Relaxed structures: Fm-3m Au(100) on I4/mmm Pt2Si(101)

5 cells of Au(100) on 3 of Pt2Si(101), with [001] along [11-1]; the film is strained by +2.0% and −2.2% in the plane and +0.0% along its normal. The learned potential PET-MAD placed the film on the substrate, for up to three pairs of terminations. DFT then relaxed up to 6 Å on each side of the interface, with the rest of the substrate held and the rest of the film rigid, and the same atoms of each slab alone.

The interface (Au30Pt24Si12), relaxed in r2SCAN+rVV10:
66
Lattice="-1.9689 3.5694 0 -9.8447 -3.5694 0 0 0 38.4" pbc="T T F"
Pt -7.878 -1.983 7.419
Pt -5.91 1.586 7.419
Pt -1.972 1.586 7.419
Si -9.846 -3.193 7.898
Si -7.877 0.376 7.898
Si -3.939 0.376 7.898
Pt -9.846 -0.781 8.858
Pt -5.909 -0.781 8.858
Pt -3.94 2.788 8.858
Pt -9.845 -3.152 10.434
Pt -7.876 0.417 10.434
Pt -3.939 0.418 10.434
Si -9.845 -0.802 11.267
Si -5.907 -0.802 11.267
Si -3.938 2.768 11.267
Pt -7.876 -2.017 12.072
Pt -5.907 1.553 12.072
Pt -1.969 1.553 12.072
Pt -9.845 -0.931 13.714
Pt -5.907 -0.931 13.714
Pt -3.938 2.639 13.714
Si -7.872 -2.149 14.53
Si -5.912 1.418 14.519
Si -1.965 1.419 14.517
Pt -3.939 0.202 15.334
Pt -9.841 -3.374 15.353
Pt -7.871 0.199 15.361
Pt -5.887 1.403 16.942
Pt -1.986 1.362 16.944
Pt -7.867 -2.179 16.962
Si -9.856 -3.379 17.837
Si -3.906 0.201 17.839
Si -7.87 0.222 17.879
Pt -9.859 -1.014 18.461
Pt -5.868 -0.952 18.512
Pt -3.932 2.542 18.599
Au -0.095 0.105 20.407
Au -5.858 1.312 20.408
Au -3.029 0.679 20.504
Au -6.587 -1.515 20.996
Au -9.191 -0.667 20.989
Au -3.965 2.485 22.493
Au -1.278 1.697 22.64
Au -4.696 -0.312 22.672
Au -8.382 -2.583 22.916
Au -7.434 0.39 22.935
Au -2.981 0.699 24.707
Au -6.499 -1.424 24.848
Au -9.317 -0.769 24.844
Au -0.298 -0.096 24.78
Au -5.668 1.485 24.788
Au -8.3 -2.521 26.861
Au -4.756 -0.379 26.861
Au -7.512 0.334 26.861
Au -1.212 1.762 26.861
Au -3.968 2.476 26.861
Au -6.533 -1.458 28.929
Au -9.29 -0.744 28.929
Au -0.232 -0.03 28.929
Au -2.989 0.684 28.929
Au -5.745 1.398 28.929
Au -8.303 -2.528 30.972
Au -4.759 -0.386 30.972
Au -7.515 0.327 30.972
Au -1.214 1.755 30.972
Au -3.971 2.469 30.972

The strained slab of Fm-3m Au(100) alone (Au30), relaxed in r2SCAN+rVV10:
30
Lattice="-1.9689 3.5694 0 -9.8447 -3.5694 0 0 0 24" pbc="T T F"
Au -6.5 -1.446 6.89
Au -9.256 -0.73 6.891
Au -0.2 -0.019 6.892
Au -2.956 0.694 6.891
Au -5.713 1.408 6.89
Au -8.277 -2.516 8.915
Au -4.732 -0.377 8.916
Au -7.489 0.338 8.916
Au -1.189 1.766 8.915
Au -3.945 2.479 8.916
Au -6.513 -1.447 10.958
Au -9.269 -0.732 10.957
Au -0.211 -0.019 10.957
Au -2.968 0.695 10.958
Au -5.725 1.408 10.958
Au -8.293 -2.517 13.031
Au -4.748 -0.376 13.031
Au -7.505 0.338 13.031
Au -1.204 1.766 13.031
Au -3.961 2.48 13.031
Au -6.526 -1.454 15.099
Au -9.282 -0.74 15.099
Au -0.225 -0.026 15.099
Au -2.982 0.688 15.099
Au -5.738 1.402 15.099
Au -8.296 -2.524 17.142
Au -4.751 -0.383 17.142
Au -7.508 0.331 17.142
Au -1.207 1.759 17.142
Au -3.964 2.473 17.142
